Relaxed structures: amorphous B44Mg30Al26 oxide

A learned potential made each cell by melting and quenching, and DFT then relaxed it at 0 K.

A cell of the glass, with its volume free (Al11B19Mg13O58), relaxed in r2SCAN+rVV10:
101
Lattice="10.5162 0 0 0 10.5162 0 0 0 10.5162" pbc="T T T"
Al 3.849 3.91 0.09
O 4.506 5.561 0.096
O 1.721 6.823 0.44
O 8.711 9.35 0.372
O 0.022 0.769 0.454
B 5.808 5.714 0.463
O 4.676 10.258 0.476
Al 8.709 0.649 0.573
O 6.764 0.79 0.594
O 6.735 4.737 0.605
O 8.657 2.687 0.716
O 6.344 6.976 0.832
B 1.929 8.106 0.796
Mg 6.503 2.823 0.896
O 2.272 1.008 0.996
Mg 8.157 6.063 1.132
B 0.974 1.293 1.283
Al 3.12 10.039 1.303
Mg 3.071 5.943 1.706
O 3.507 3.924 1.823
B 5.664 7.785 1.793
O 2.1 8.665 2.025
O 4.458 7.324 2.186
O 6.334 8.865 2.231
Mg 8.264 8.973 2.233
Mg 5.625 0.254 2.283
O 0.634 2.102 2.329
O 5.17 2.297 2.343
O 8.678 0.356 2.418
Mg 9.641 3.347 2.362
B 4.028 2.947 2.667
O 8.583 4.952 2.845
O 8.863 7.245 2.771
O 3.846 10.211 2.962
B 8.019 1.118 3.353
O 0.866 4.302 3.427
B 8.863 6.133 3.518
O 8.38 2.391 3.566
O 2.353 6.209 3.553
Mg 3.348 8.008 3.588
Al 1.45 2.619 3.826
O 3.279 2.693 3.847
O 6.872 0.537 3.897
B 1.521 5.307 4.123
Al 3.183 0.121 4.502
O 1.6 0.835 4.517
Mg 7.856 3.916 4.603
O 5.952 3.898 4.876
O 8.984 5.917 4.909
O 5.439 8.581 4.854
O 5.757 6.242 5.058
O 2.68 9.064 5.107
Al 5.953 10.248 5.127
B 5.296 4.99 5.338
O 4.544 0.71 5.431
O 0.356 2.438 5.357
B 0.566 1.068 5.459
O 1.359 5.257 5.523
Mg 4.503 2.68 5.581
B 5.886 7.512 5.554
O 4.128 4.67 6.028
O 9.733 7.907 6.042
B 9.454 6.598 6.068
O 10.466 0.136 6.2
B 2.702 8.298 6.227
O 3.511 7.223 6.292
O 8.414 3.375 6.427
Al 2.776 5.673 6.484
O 7.039 10.05 6.464
Mg 10.385 3.92 6.555
O 6.672 7.661 6.703
Al 0.134 9.082 6.947
O 9.622 5.787 7.185
O 1.798 8.507 7.229
B 7.163 8.855 7.153
B 7.338 3.527 7.263
O 6.445 2.422 7.38
O 3.656 2.331 7.511
O 1.567 3.444 7.684
B 2.303 2.182 7.851
Mg 7.528 0.7 7.972
O 7.127 4.64 8.021
O 1.733 1.082 8.235
O 2.121 5.687 8.162
O 7.803 9.029 8.327
Al 5.094 2.044 8.466
B 1.974 4.396 8.641
Al 8.639 5.318 8.61
O 10.443 8.873 8.728
O 5.741 0.458 8.949
Mg 1.688 7.489 9.001
O 9.425 3.853 9.235
O 8.709 1.491 9.284
Al 8.915 8.369 9.501
Mg 1.057 10.439 9.551
O 8.77 6.624 9.794
B 8.967 2.736 9.85
O 2.308 3.973 9.855
O 5.016 2.813 10.003
B 5.711 0.283 10.319
O 2.246 9.029 10.281

A cell of the glass, with its volume free (Al11B19Mg13O58), relaxed in r2SCAN+rVV10:
101
Lattice="10.3701 0 0 0 10.3701 0 0 0 10.3701" pbc="T T T"
B 4.613 8.942 0.225
O 5.535 9.882 0.248
O 3.086 1.341 0.334
B 0.498 9.946 0.345
Mg 1.642 4.785 0.387
O 10.319 6.178 0.35
Mg 7.238 8.891 0.705
O 5.201 3.106 0.908
Mg 4.196 6.502 0.885
O 0.906 8.808 0.925
O 10.367 0.669 0.973
O 6.255 7.177 1.082
O 7.638 4.579 1.307
O 3.898 8.507 1.324
O 8.832 2.536 1.483
O 1.221 3.159 1.628
O 2.309 6.2 1.561
Al 0.297 7.368 1.67
Al 2.62 2.089 1.841
B 7.881 3.379 1.983
B 4.781 3.785 1.977
Al 0.058 1.909 2.239
Al 6.76 5.929 2.155
O 8.965 7.98 2.183
O 5.12 5.087 2.277
O 7.624 9.921 2.447
B 3.966 8.775 2.683
O 3.805 3.178 2.833
B 8.376 8.943 2.993
O 1.791 1.103 3.096
O 7.121 3.004 3.057
Al 2.349 6.494 3.233
O 4.112 10.01 3.198
O 0.663 6.969 3.375
O 3.723 7.678 3.465
Mg 7.418 1.131 3.56
O 7.549 5.983 3.703
O 9.564 1.62 3.82
Mg 9.234 6.877 4.075
Al 2.746 0.108 4.181
O 8.49 8.758 4.391
Al 3.77 4.054 4.462
O 2.987 5.588 4.547
Mg 7.147 4.29 4.553
B 9.394 2.328 4.958
O 8.928 3.565 5.146
O 5.312 4.081 5.241
O 2.336 8.95 5.163
O 6.884 0.584 5.349
Mg 3.618 7.241 5.504
O 3.476 0.972 5.563
O 2.645 3.198 5.562
Al 7.55 9.4 5.781
O 0.693 10.346 5.953
O 9.443 6.25 6.096
B 1.34 9.127 6.052
O 9.487 1.651 6.223
B 2.796 1.98 6.181
O 5.776 8.88 6.302
B 9.843 0.351 6.399
O 5.249 6.531 6.429
Mg 5.164 0.418 6.471
B 8.094 6.244 6.465
B 6.071 7.564 6.502
O 7.397 5.123 6.56
O 1.205 5.201 6.558
O 7.495 7.491 6.585
B 10.29 5.364 6.794
Al 5.627 4.671 6.917
O 0.886 8.213 6.974
O 8.955 9.824 6.989
Mg 8.418 3.234 7.112
O 6.522 2.998 7.335
Al 2.178 3.909 7.337
O 2.265 2.038 7.438
O 3.059 7.444 7.549
O 3.823 4.471 7.648
O 9.653 4.665 7.824
B 1.683 7.421 7.773
O 3.264 9.751 8.074
O 5.149 1.286 8.229
B 6.201 2.124 8.336
B 3.584 8.518 8.389
B 10.289 3.663 8.662
Al 9.384 9.254 8.702
O 5.67 5.079 8.786
O 9.48 2.63 8.854
O 1.231 3.869 8.947
B 4.292 4.922 8.899
O 1.225 6.77 8.861
Mg 2.281 0.79 8.989
O 9.339 7.538 8.975
O 0.552 10.041 9.272
B 10.348 6.835 9.515
O 4.29 8.099 9.494
O 6.869 2.193 9.556
O 8.239 9.935 9.763
O 3.569 5.089 9.992
Mg 8.695 1.414 10.201
Mg 6.553 4.046 10.162
Mg 5.022 1.347 10.308

A cell of the glass, with its volume free (Al11B19Mg13O58), relaxed in r2SCAN+rVV10:
101
Lattice="10.4948 0 0 0 10.4948 0 0 0 10.4948" pbc="T T T"
O 6.16 1.483 0.04
B 0.885 9.3 0.063
O 5.31 9.249 0.218
O 8.958 0.872 0.285
O 7.756 8.284 0.458
Al 4.867 5.562 0.55
B 7.508 4.853 0.69
Mg 7.153 10.322 0.699
O 4.028 1.864 1.029
O 7.419 3.599 1.006
Mg 2.475 0.429 1.14
O 1.155 2.001 1.076
O 6.559 5.832 1.129
Mg 2.581 3.31 1.242
O 0.585 9.885 1.252
B 4.729 8.855 1.406
Al 10.344 0.949 1.452
O 3.623 5.065 1.583
Al 6.968 7.445 1.764
O 3.682 9.541 1.927
Mg 6.199 2.44 2.015
O 5.301 7.846 2.174
O 6.567 0.474 2.541
O 9.863 0.793 3.155
O 2.824 3.365 3.291
O 5.577 3.991 3.256
Al 3.943 4.699 3.252
O 7.734 7.482 3.271
B 3.658 9.856 3.411
O 2.988 0.586 3.508
O 9.249 5.693 3.629
O 0.887 9.471 3.678
B 6.18 10.472 3.786
O 5.006 9.754 3.984
B 10.374 10.303 4.03
B 8.501 6.742 4.074
O 3.044 8.694 4.125
Al 3.304 2.067 4.299
B 1.698 8.6 4.327
O 7.391 2.8 4.35
O 3.656 6.005 4.404
Mg 4.841 7.697 4.37
Mg 8.465 1.194 4.489
B 6.034 3.339 4.466
B 10.014 4.949 4.505
O 0.874 4.963 4.489
O 4.977 2.298 4.814
O 6.966 0.073 4.869
O 1.203 7.614 5.134
Al 2.079 6.057 5.209
O 9.781 10.237 5.236
O 8.575 7.103 5.418
O 9.462 4.169 5.495
O 6.176 4.183 5.702
O 6.206 7.342 5.839
O 2.52 2.456 5.929
Al 7.868 3.554 6.021
B 7.463 7.843 6.039
Mg 9.907 8.492 6.164
Mg 0.818 3.824 6.291
B 1.791 1.407 6.53
O 8.535 1.819 6.573
Mg 4.7 3.022 6.595
O 0.431 1.866 6.721
Mg 7.06 0.085 6.781
O 2.291 0.244 6.789
O 2.091 5.299 6.758
O 7.947 8.843 6.788
B 9.699 1.462 7.232
Mg 6.145 5.717 7.15
O 5.87 1.769 7.707
O 7.727 4.411 7.676
O 4.586 4.571 7.747
O 0.531 8.508 7.718
Mg 2.197 9.406 8.092
O 5.758 9.974 8.216
O 0.238 4.363 8.297
O 3.701 8.148 8.309
B 5.255 0.74 8.399
O 9.624 0.801 8.455
Al 1.783 5.131 8.462
O 9.389 6.994 8.522
O 6.518 7.152 8.695
Al 9.103 4.474 8.797
B 10.385 7.934 8.752
B 4.194 4.248 8.997
Al 5.316 8.406 9.094
B 3.259 7.202 9.235
O 4.213 1.047 9.266
Mg 6.754 2.995 9.328
O 2.053 6.635 9.265
O 8.753 2.788 9.356
O 2.896 4.049 9.376
B 9.143 1.506 9.562
Al 8.021 7.158 9.594
O 5.223 4.189 9.952
O 2.038 9.72 9.977
O 4.307 6.913 10.101
O 0.009 8.357 10.057
O 8.364 5.411 10.21
B 4.769 1.455 10.479

A cell of the glass, with its volume free (Al11B19Mg13O58), relaxed in r2SCAN+rVV10:
101
Lattice="10.4264 0 0 0 10.4264 0 0 0 10.4264" pbc="T T T"
O 7.907 3.048 0.083
Mg 7.814 7.417 0.064
O 3.277 8.311 0.133
O 10.405 1.871 0.151
O 4.673 6.387 0.417
O 5.321 3.969 0.544
B 0.036 8.87 0.572
Al 0.229 6.395 0.729
O 6.489 8.674 0.672
O 7.742 0.526 0.759
O 9.802 4.889 0.906
O 9.58 7.789 0.931
Al 3.913 4.887 0.989
O 2.061 2.144 1.232
B 0.691 2.253 1.267
O 1.113 9.208 1.31
Al 6.723 3.444 1.353
B 6.952 0.753 1.832
O 1.481 6.512 1.987
B 6.43 8.85 1.993
Mg 2.694 8.271 2.078
O 6.573 1.962 2.338
O 0.153 2.864 2.38
O 7.613 4.524 2.368
Al 9.346 4.136 2.578
O 3.46 4.501 2.611
O 6.4 10.137 2.562
O 6.479 7.817 2.889
Mg 2.524 2.862 3.026
O 4.124 7.206 2.97
B 1.217 6 3.224
B 5.457 7.007 3.245
O 10.347 5.472 3.458
B 2.767 0.449 3.603
O 1.423 0.788 3.635
O 3.724 1.407 3.623
O 3.117 9.545 3.646
Al 3.815 5.645 3.956
O 5.624 5.871 3.988
Mg 5.638 1.219 4.071
O 8.788 3.535 4.258
Mg 7.009 4.563 4.343
O 2.053 5.99 4.266
B 0.807 1.694 4.475
O 9.917 1.473 4.77
B 9.837 5.654 4.819
O 8.664 6.374 4.765
O 5.714 3.034 4.979
B 9.009 2.489 5.079
O 1.58 2.681 5.076
O 3.753 4.41 5.294
Al 3.76 9.293 5.303
O 5.386 10.085 5.418
B 4.579 3.39 5.608
Mg 1.832 4.692 5.85
O 3.765 7.678 5.817
O 10.41 5.225 5.913
B 8.14 6.259 6.057
B 6.549 9.626 6.093
O 7.728 10.258 6.061
O 8.339 2.292 6.236
O 2.35 10.185 6.198
O 7.331 5.241 6.291
O 4.108 2.611 6.77
O 6.445 8.441 6.833
Mg 2.109 1.657 6.906
B 1.358 9.468 6.896
O 0.008 9.697 6.912
Al 9.047 0.678 6.992
O 8.523 7.214 7.008
Mg 7.589 3.668 7.345
O 2.448 5.726 7.416
Al 3.214 7.282 7.379
O 0.107 1.775 7.456
B 7.546 8.052 7.558
O 1.81 8.436 7.75
B 4.789 2.933 7.966
O 5.751 3.854 8.029
B 0.057 2.978 8.061
Mg 10.131 8.039 8.234
O 1.331 3.507 8.299
O 9.365 3.702 8.454
O 8.252 0.83 8.615
O 4.375 7.166 8.707
O 7.855 8.463 8.798
O 2.653 0.747 8.873
Al 1.717 5.193 8.868
B 4.052 0.847 8.953
O 4.997 10.382 8.974
O 4.341 2.262 9.083
Mg 5.7 5.312 9.411
O 0.524 6.366 9.414
Mg 6.815 10.004 9.511
O 7.599 5.696 9.642
O 10.402 9.318 9.71
Mg 2.441 2.606 9.839
Mg 1.96 9.542 9.775
Al 8.775 4.482 9.961
Al 8.753 1.526 10.124
B 4.104 7.371 10.053
O 2.679 4.592 10.194

A cell of the glass, with its volume free (Al12B18Mg12O57), relaxed in r2SCAN+rVV10:
99
Lattice="10.2383 0 0 0 10.2383 0 0 0 10.2383" pbc="T T T"
O 3.632 1.421 0.11
O 6.815 7.107 0.073
O 8.311 1.957 0.178
O 1.199 0.684 0.47
B 6.05 8.228 0.52
O 4.203 5.123 0.561
B 5.056 3.952 0.826
Al 7.608 0.365 0.943
O 8.854 5.117 0.986
O 1.774 6.422 1
Al 7.248 5.83 1.183
O 6.367 4.305 1.43
O 2.027 3.498 1.509
Al 10.225 6.24 1.493
O 6.585 9.031 1.53
Al 3.143 2.04 1.662
Mg 8.376 3.147 1.739
Al 2.827 5.142 1.684
O 9.148 10.03 1.712
O 4.489 3.156 1.952
Al 0.724 0.766 2.173
O 6.758 1.395 2.209
B 0.809 3.576 2.181
O 0.011 2.48 2.297
O 9.635 7.671 2.253
B 9.82 8.996 2.408
O 0.509 4.843 2.638
O 7.165 6.654 2.745
O 2.387 1.133 2.929
Al 5.882 3.407 3.117
O 4.661 7.958 3.227
Al 6.336 8.398 3.174
O 0.557 9.554 3.206
B 6.263 1.006 3.45
O 3.13 5.329 3.352
O 7.661 3.499 3.543
B 7.821 6.707 3.977
O 6.558 10.022 3.987
O 5.499 1.931 4.121
B 4.214 5.443 4.138
O 5.315 4.664 4.205
O 8.81 6.018 4.522
B 4.182 7.812 4.487
Mg 0.51 5.295 4.563
Mg 2.686 0.113 4.655
B 8.232 3.219 4.747
O 7.226 7.753 4.7
O 9.497 3.62 5.05
O 4.221 6.52 5.054
O 1.162 6.975 5.317
O 3.77 8.823 5.258
Mg 7.525 9.456 5.594
O 7.542 2.501 5.716
B 0.623 8.089 5.715
O 1.323 9.324 5.96
O 8.869 0.579 6.108
Mg 5.166 2.592 6.126
O 1.398 4.102 6.101
O 3.518 1.172 6.157
O 3.768 4.031 6.319
O 9.555 8.28 6.3
Mg 8.562 6.607 6.391
B 8.254 1.725 6.744
Al 10.004 3.795 6.722
Mg 4.926 5.585 6.658
B 2.548 3.887 6.811
Al 10.128 9.903 6.86
Mg 3.052 8.313 7.015
O 6.169 4.015 7.383
O 6.886 6.256 7.358
O 6.792 9.215 7.382
B 3.606 0.863 7.46
O 9.527 5.298 7.476
O 9.233 2.474 7.568
O 7.194 1.299 7.714
O 4.284 7.019 7.81
B 6.92 4.989 7.917
O 2.98 10.062 8.113
B 7.014 0.01 8.246
O 4.534 1.683 8.158
O 2.315 3.501 8.173
Mg 6.008 7.74 8.408
O 0.267 0.077 8.46
B 1.566 4.372 8.926
Mg 7.082 2.782 9.037
O 1.958 5.695 8.982
O 7.61 4.71 9.096
Al 9.321 5.194 9.287
Mg 10.041 1.777 9.436
O 1.921 8.04 9.383
Al 1.715 9.836 9.392
B 4.429 2.052 9.49
O 0.382 3.907 9.483
Mg 3.704 6.821 9.647
O 7.03 10.048 9.574
B 1.318 6.796 9.776
O 5.277 3.093 9.876
O 10.138 6.689 9.866
O 4.867 8.333 10.154

A cell of the glass, with its volume free (Al11B19Mg13O58), relaxed in r2SCAN+rVV10:
101
Lattice="10.298 0 0 0 10.298 0 0 0 10.298" pbc="T T T"
O 6.904 8.951 0.036
Al 5.503 5.436 0.071
Mg 9.385 5.93 0.107
Al 7.425 0.32 0.218
O 5.818 1.186 0.305
O 3.693 10.294 0.313
B 0.362 3.838 0.499
Mg 2.308 1.409 0.726
O 0.924 5.051 0.711
B 2.364 7.679 0.722
O 7.225 5.95 0.8
Al 5.421 2.914 1.013
O 9.225 7.618 1.039
O 1.685 8.778 1.043
O 0.789 2.713 1.121
Al 7.243 7.696 1.194
Mg 2.971 4.587 1.305
O 3.726 2.592 1.459
O 3.248 6.967 1.54
O 8.271 0.979 1.573
O 5.036 4.719 1.661
O 6.946 2.951 2.036
B 8.118 2.196 2.127
O 5.528 7.559 2.074
B 4.213 7.701 2.233
B 9.247 7.996 2.352
Mg 6.875 4.897 2.511
O 1.781 1.071 2.745
O 7.951 8.257 2.792
O 9.131 2.761 2.901
Mg 1.574 9.455 2.872
Al 0.605 2.407 2.977
O 0.061 8.144 3.134
O 3.618 8.588 3.157
Mg 3.48 1.934 3.325
O 1.814 3.741 3.41
O 8.24 5.643 3.739
Mg 6.598 7.477 3.957
B 4.316 9.299 4.141
O 5.387 1.504 4.204
O 4.447 3.574 4.231
B 4.432 4.976 4.244
O 5.527 5.738 4.228
O 5.664 9.187 4.251
B 5.597 2.809 4.515
B 2.085 4.439 4.541
O 3.132 5.448 4.479
Mg 8.532 2.799 4.835
B 9.113 5.523 4.786
O 8.069 0.818 4.854
Al 0.265 8.017 4.903
O 0.806 9.846 4.865
O 3.558 10.11 4.91
Al 6.433 0.3 5.023
O 0.093 2.059 5.012
O 6.69 3.361 4.996
O 10.155 6.337 5.173
Al 9.635 0.348 5.496
O 8.881 4.556 5.746
Mg 6.92 5.199 5.667
O 1.892 7.845 5.668
O 1.556 4.254 5.761
O 7.287 7.182 5.768
O 9.112 8.748 5.756
Al 2.235 9.558 5.903
Mg 3.038 6.471 6.307
B 8.104 8.029 6.37
Al 0.868 2.741 6.467
O 6.162 10.135 6.698
O 2.177 1.721 6.947
O 4.733 7.061 6.994
Mg 0.303 5.47 7.083
O 9.812 0.701 7.211
O 5.794 4.902 7.272
O 5.586 2.009 7.547
B 5.64 0.679 7.633
O 2.347 9.787 7.621
B 5.392 6.158 7.742
O 0.1 3.562 7.836
O 8.005 8.187 7.773
O 2.151 5.796 7.894
B 2.055 0.832 7.972
O 8.047 3.381 8.12
Al 6.326 3.435 8.178
B 9.34 0.13 8.342
B 9.262 7.961 8.412
O 9.694 6.695 8.545
Mg 6.105 8.48 8.469
B 9.267 3.517 8.627
O 9.951 9.122 8.724
O 5.132 10.232 8.721
O 5.788 6.578 9.008
O 8.377 0.632 9.102
B 2.695 6.063 9.1
O 1.603 0.998 9.235
Mg 1.611 9.25 9.387
O 2.284 7.319 9.676
O 5.836 3.766 9.796
O 3.602 5.313 9.795
B 4.804 0.374 10.041
O 9.461 3.863 9.996
